Relaxed structures: R-3m RbLaSe2(0001) on F-43m GaAs(111)A

6 cells of RbLaSe2(0001) on 8 of GaAs(111)A, with [1-100] along [10-1]; the film is strained by +3.8% and +3.8% in the plane and −3.1% along its normal. The learned potential PET-MAD placed the film on the substrate, for up to three pairs of terminations. DFT then relaxed up to 6 Å on each side of the interface, with the rest of the substrate held and the rest of the film rigid, and the same atoms of each slab alone.

The interface (56 As, 56 Ga, 18 La, 18 Rb and 36 Se atoms), relaxed in r2SCAN+rVV10:
184
Lattice="7.9899 0 0 0 13.8389 0 0 0 60.48" pbc="T T F"
Ga 7.988 0.003 7.174
Ga 3.993 6.923 7.174
As 3.997 2.301 8.039
As 0.002 9.221 8.039
As 7.989 2.205 8.464
As 2.09 5.814 8.459
As 5.909 5.815 8.453
As 3.994 9.125 8.464
As 1.914 12.734 8.453
As 6.084 12.733 8.459
Ga 3.997 0.145 9.121
Ga 2.13 3.381 9.116
Ga 5.86 3.386 9.12
Ga 0.002 7.064 9.121
Ga 1.865 10.306 9.12
Ga 6.125 10.3 9.116
Ga 0.009 -0.001 9.682
Ga 4.004 6.918 9.682
As 1.994 3.462 11.646
As 5.996 3.461 11.649
As 0.001 6.913 11.648
As 2.001 10.381 11.649
As 5.989 10.381 11.646
As 3.996 13.832 11.648
As -0.001 -0.001 11.984
As 3.994 6.918 11.984
Ga 1.998 1.153 12.537
Ga 5.992 1.153 12.537
Ga 0 4.613 12.537
Ga 3.995 4.613 12.537
Ga 1.998 8.073 12.537
Ga 5.992 8.073 12.537
Ga 0 11.532 12.537
Ga 3.995 11.532 12.537
As 1.998 1.153 14.984
As 5.992 1.153 14.984
As 0 4.613 14.984
As 3.995 4.613 14.984
As 1.998 8.073 14.984
As 5.992 8.073 14.984
As 0 11.532 14.984
As 3.995 11.532 14.984
Ga 0 2.307 15.799
Ga 3.995 2.307 15.799
Ga 1.998 5.766 15.799
Ga 5.992 5.766 15.799
Ga 0 9.226 15.799
Ga 3.995 9.226 15.799
Ga 1.998 12.686 15.799
Ga 5.992 12.686 15.799
As 0 2.307 18.246
As 3.995 2.307 18.246
As 1.998 5.766 18.246
As 5.992 5.766 18.246
As 0 9.226 18.246
As 3.995 9.226 18.246
As 1.998 12.686 18.246
As 5.992 12.686 18.246
Ga 0 0 19.061
Ga 3.995 0 19.061
Ga 1.998 3.46 19.061
Ga 5.992 3.46 19.061
Ga 0 6.919 19.061
Ga 3.995 6.919 19.061
Ga 1.998 10.379 19.061
Ga 5.992 10.379 19.061
As 0 0 21.507
As 3.995 0 21.507
As 1.998 3.46 21.507
As 5.992 3.46 21.507
As 0 6.919 21.507
As 3.995 6.919 21.507
As 1.998 10.379 21.507
As 5.992 10.379 21.507
Ga 1.998 1.153 22.323
Ga 5.992 1.153 22.323
Ga 0 4.613 22.323
Ga 3.995 4.613 22.323
Ga 1.998 8.073 22.323
Ga 5.992 8.073 22.323
Ga 0 11.532 22.323
Ga 3.995 11.532 22.323
As 6 1.149 24.772
As 1.988 1.155 24.772
As 0 4.622 24.787
As 3.998 4.619 24.774
As 2.016 8.064 24.762
As 5.971 8.07 24.762
As 3.995 11.536 24.787
As 0.004 11.557 24.759
Ga 0 9.232 25.483
Ga 3.995 2.301 25.566
Ga 7.986 2.308 25.628
Ga 2.009 5.768 25.644
Ga 5.984 5.776 25.643
Ga 3.99 9.226 25.649
Ga 1.996 12.697 25.633
Ga 5.999 12.69 25.633
As 0 9.229 27.96
As 7.982 2.08 28.123
As 3.996 2.285 28.073
As 2.27 5.92 28.143
As 5.726 5.934 28.143
Ga 0.006 6.743 28.109
As 3.987 8.924 28.14
As 1.753 12.819 28.12
As 6.246 12.804 28.121
Ga 1.885 3.553 28.188
Ga 6.098 3.567 28.185
Ga 2.169 10.469 28.189
Ga 5.814 10.456 28.184
Ga 4.004 13.644 28.267
Rb 0.013 13.829 31.09
Rb 0.005 4.624 31.204
Rb 0 9.174 31.32
Se 1.351 2.294 33.085
Se 1.353 11.521 33.103
Se 5.389 13.817 33.129
Se 5.392 4.595 33.167
Se 1.347 6.884 33.156
Se 5.372 9.205 33.194
La 2.739 4.581 34.613
La 2.735 9.212 34.63
La 2.738 13.824 34.582
La 6.674 2.279 34.67
La 6.663 6.89 34.719
La 6.667 11.529 34.684
Se 4.015 2.276 36.177
Se 0.064 4.578 36.195
Se 4.004 6.894 36.2
Se 0.06 9.215 36.193
Se 4.009 11.527 36.184
Se 0.069 13.823 36.177
Rb 1.371 2.286 38.458
Rb 5.366 4.592 38.458
Rb 1.371 6.899 38.458
Rb 5.366 9.205 38.458
Rb 1.371 11.512 38.458
Rb 5.366 13.818 38.458
Se 6.697 2.286 40.739
Se 2.702 4.592 40.739
Se 6.697 6.899 40.739
Se 2.702 9.205 40.739
Se 6.697 11.512 40.739
Se 2.702 13.818 40.739
La 4.036 2.286 42.279
La 0.041 4.592 42.279
La 4.036 6.899 42.279
La 0.041 9.205 42.279
La 4.036 11.512 42.279
La 0.041 13.818 42.279
Se 1.373 2.285 43.82
Se 5.367 4.592 43.82
Se 1.373 6.898 43.82
Se 5.367 9.205 43.82
Se 1.373 11.511 43.82
Se 5.367 13.818 43.82
Rb 6.698 2.286 46.101
Rb 2.703 4.592 46.101
Rb 6.698 6.899 46.101
Rb 2.703 9.205 46.101
Rb 6.698 11.512 46.101
Rb 2.703 13.818 46.101
Se 4.034 2.286 48.382
Se 0.039 4.592 48.382
Se 4.034 6.899 48.382
Se 0.039 9.205 48.382
Se 4.034 11.512 48.382
Se 0.039 13.818 48.382
La 1.404 2.285 49.877
La 5.329 4.591 49.95
La 1.404 6.898 49.877
La 5.329 9.204 49.95
La 1.404 11.511 49.877
La 5.329 13.817 49.95
Se 2.692 4.592 51.408
Se 2.692 9.205 51.408
Se 2.692 13.818 51.408
Se 6.719 2.285 51.466
Se 6.719 6.898 51.466
Se 6.719 11.511 51.466
Rb 0.075 4.587 53.39
Rb 0.075 9.2 53.39
Rb 0.075 13.813 53.39

The strained slab of R-3m RbLaSe2(0001) alone (18 La, 18 Rb and 36 Se atoms), relaxed in r2SCAN+rVV10:
72
Lattice="7.9899 0 0 0 13.8389 0 0 0 35.84" pbc="T T F"
Rb 7.977 4.594 6.82
Rb 7.979 9.209 6.82
Rb 7.978 13.822 6.82
Se 1.341 2.289 8.741
Se 1.341 6.901 8.74
Se 1.342 11.516 8.741
Se 5.393 4.595 8.82
Se 5.393 9.208 8.819
Se 5.393 13.821 8.82
La 2.74 4.591 10.255
La 2.741 9.205 10.256
La 2.741 13.817 10.255
La 6.673 2.289 10.352
La 6.674 6.902 10.351
La 6.675 11.515 10.352
Se 4.009 2.284 11.828
Se 0.075 4.592 11.839
Se 4.008 6.897 11.827
Se 0.075 9.205 11.839
Se 4.009 11.509 11.828
Se 0.075 13.817 11.839
Rb 1.376 2.284 14.088
Rb 5.371 4.59 14.088
Rb 1.376 6.897 14.088
Rb 5.371 9.203 14.088
Rb 1.376 11.51 14.088
Rb 5.371 13.816 14.088
Se 6.702 2.284 16.369
Se 2.707 4.59 16.369
Se 6.702 6.897 16.369
Se 2.707 9.203 16.369
Se 6.702 11.51 16.369
Se 2.707 13.816 16.369
La 4.041 2.284 17.908
La 0.046 4.59 17.908
La 4.041 6.897 17.908
La 0.046 9.203 17.908
La 4.041 11.51 17.908
La 0.046 13.816 17.908
Se 1.378 2.283 19.449
Se 5.373 4.59 19.449
Se 1.378 6.896 19.449
Se 5.373 9.203 19.449
Se 1.378 11.509 19.449
Se 5.373 13.815 19.449
Rb 6.703 2.284 21.731
Rb 2.708 4.59 21.731
Rb 6.703 6.897 21.731
Rb 2.708 9.203 21.731
Rb 6.703 11.51 21.731
Rb 2.708 13.816 21.731
Se 4.039 2.284 24.012
Se 0.044 4.59 24.012
Se 4.039 6.897 24.012
Se 0.044 9.203 24.012
Se 4.039 11.51 24.012
Se 0.044 13.816 24.012
La 1.41 2.283 25.507
La 1.41 6.896 25.507
La 1.41 11.509 25.507
La 5.334 4.589 25.579
La 5.334 9.202 25.579
La 5.334 13.815 25.579
Se 2.698 4.59 27.037
Se 2.698 9.203 27.037
Se 2.698 13.816 27.037
Se 6.724 2.283 27.096
Se 6.724 6.896 27.096
Se 6.724 11.509 27.096
Rb 0.08 4.585 29.02
Rb 0.08 9.198 29.02
Rb 0.08 13.811 29.02

The interface (56 As, 56 Ga, 18 La, 18 Rb and 36 Se atoms), relaxed in r2SCAN+rVV10:
184
Lattice="7.9899 0 0 0 13.8389 0 0 0 61.44" pbc="T T F"
As 4.051 2.331 6.753
As 7.944 2.33 6.756
As 5.997 5.704 6.751
As 3.949 9.249 6.756
As 0.056 9.25 6.753
As 2.002 12.624 6.751
Ga 3.59 0.231 7.849
Ga 2.004 2.982 7.849
Ga 5.997 3.459 7.831
Ga 7.585 7.151 7.849
Ga 5.999 9.901 7.849
Ga 2.002 10.379 7.831
Ga 0.418 0.232 7.852
Ga 4.413 7.151 7.852
As 2 3.481 10.259
As 5.994 3.458 10.284
As 0.018 6.909 10.262
As 3.98 6.908 10.262
As 1.999 10.378 10.284
As 5.995 10.4 10.259
As 4.013 13.829 10.262
As 7.974 13.827 10.262
Ga 1.998 1.155 11.086
Ga 5.993 1.17 11.082
Ga 4.011 4.605 11.083
Ga 7.975 4.605 11.082
Ga 1.998 8.089 11.082
Ga 5.993 8.075 11.086
Ga 0.016 11.524 11.083
Ga 3.98 11.525 11.082
As 1.998 1.153 13.54
As 5.992 1.153 13.54
As 0 4.613 13.54
As 3.995 4.613 13.54
As 1.998 8.073 13.54
As 5.992 8.073 13.54
As 0 11.532 13.54
As 3.995 11.532 13.54
Ga 0 2.307 14.356
Ga 3.995 2.307 14.356
Ga 1.998 5.766 14.356
Ga 5.992 5.766 14.356
Ga 0 9.226 14.356
Ga 3.995 9.226 14.356
Ga 1.998 12.686 14.356
Ga 5.992 12.686 14.356
As 0 2.307 16.802
As 3.995 2.307 16.802
As 1.998 5.766 16.802
As 5.992 5.766 16.802
As 0 9.226 16.802
As 3.995 9.226 16.802
As 1.998 12.686 16.802
As 5.992 12.686 16.802
Ga 0 0 17.617
Ga 3.995 0 17.617
Ga 1.998 3.46 17.617
Ga 5.992 3.46 17.617
Ga 0 6.919 17.617
Ga 3.995 6.919 17.617
Ga 1.998 10.379 17.617
Ga 5.992 10.379 17.617
As 0 0 20.064
As 3.995 0 20.064
As 1.998 3.46 20.064
As 5.992 3.46 20.064
As 0 6.919 20.064
As 3.995 6.919 20.064
As 1.998 10.379 20.064
As 5.992 10.379 20.064
Ga 1.998 1.153 20.879
Ga 5.992 1.153 20.879
Ga 0 4.613 20.879
Ga 3.995 4.613 20.879
Ga 1.998 8.073 20.879
Ga 5.992 8.073 20.879
Ga 0 11.532 20.879
Ga 3.995 11.532 20.879
As 1.998 1.153 23.326
As 5.992 1.153 23.326
As 0 4.613 23.326
As 3.995 4.613 23.326
As 1.998 8.073 23.326
As 5.992 8.073 23.326
As 0 11.532 23.326
As 3.995 11.532 23.326
Ga 4.004 9.236 24.045
Ga 7.98 9.237 24.045
Ga 4.003 2.316 24.059
Ga 7.982 2.317 24.057
Ga 1.997 5.721 24.17
Ga 1.997 12.643 24.176
Ga 5.992 5.793 24.283
Ga 5.992 12.714 24.286
As 4.031 2.3 26.481
As 7.943 2.301 26.477
As 4.038 9.228 26.457
As 7.941 9.229 26.457
As 1.995 5.532 26.628
As 1.993 12.471 26.641
Ga 5.988 3.6 26.926
Ga 5.989 10.524 26.911
As 5.99 5.99 26.961
As 5.987 12.911 26.976
Ga 1.991 3.12 27.494
Ga 1.995 10.052 27.459
Ga 0.318 0.136 27.602
Ga 3.665 0.136 27.606
Ga 0.325 7.057 27.563
Ga 3.667 7.055 27.563
As 1.987 1.22 29.243
As 1.997 8.154 29.163
Rb 1.858 3.431 32.392
Rb 1.862 12.747 32.387
Rb 1.831 8.088 32.561
Se 3.181 1.17 34.453
Se 7.261 3.477 34.515
Se 3.177 5.758 34.465
Se 3.177 10.423 34.463
Se 7.262 12.705 34.513
Se 7.231 8.09 34.566
La 4.583 3.472 35.943
La 4.584 12.709 35.941
La 0.539 1.171 36.032
La 0.532 5.77 36.045
La 4.571 8.091 35.959
La 0.532 10.411 36.044
Se 5.857 1.171 37.528
Se 1.92 3.472 37.55
Se 5.847 5.779 37.533
Se 1.914 8.091 37.545
Se 5.847 10.403 37.533
Se 1.92 12.709 37.549
Rb 3.218 1.171 39.805
Rb 7.213 3.477 39.805
Rb 3.218 5.784 39.805
Rb 7.213 8.09 39.805
Rb 3.218 10.397 39.805
Rb 7.213 12.703 39.805
Se 0.554 1.171 42.086
Se 4.549 3.478 42.086
Se 0.554 5.784 42.086
Se 4.549 8.09 42.086
Se 0.554 10.397 42.086
Se 4.549 12.703 42.086
La 5.883 1.171 43.626
La 1.888 3.478 43.626
La 5.883 5.784 43.626
La 1.888 8.091 43.626
La 5.883 10.397 43.626
La 1.888 12.703 43.626
Se 3.22 1.17 45.167
Se 7.215 3.477 45.167
Se 3.22 5.783 45.167
Se 7.215 8.09 45.167
Se 3.22 10.396 45.167
Se 7.215 12.703 45.167
Rb 0.555 1.171 47.449
Rb 4.55 3.477 47.449
Rb 0.555 5.784 47.449
Rb 4.55 8.09 47.449
Rb 0.555 10.397 47.449
Rb 4.55 12.703 47.449
Se 5.881 1.171 49.729
Se 1.886 3.478 49.729
Se 5.881 5.784 49.729
Se 1.886 8.09 49.729
Se 5.881 10.397 49.729
Se 1.886 12.703 49.729
La 3.252 1.17 51.224
La 3.252 5.783 51.224
La 3.252 10.396 51.224
La 7.176 3.476 51.297
La 7.176 8.089 51.297
La 7.176 12.702 51.297
Se 0.576 1.17 52.813
Se 4.54 3.477 52.755
Se 0.576 5.783 52.813
Se 4.54 8.09 52.755
Se 0.576 10.396 52.813
Se 4.54 12.703 52.755
Rb 1.922 3.472 54.737
Rb 1.922 8.085 54.737
Rb 1.922 12.698 54.737
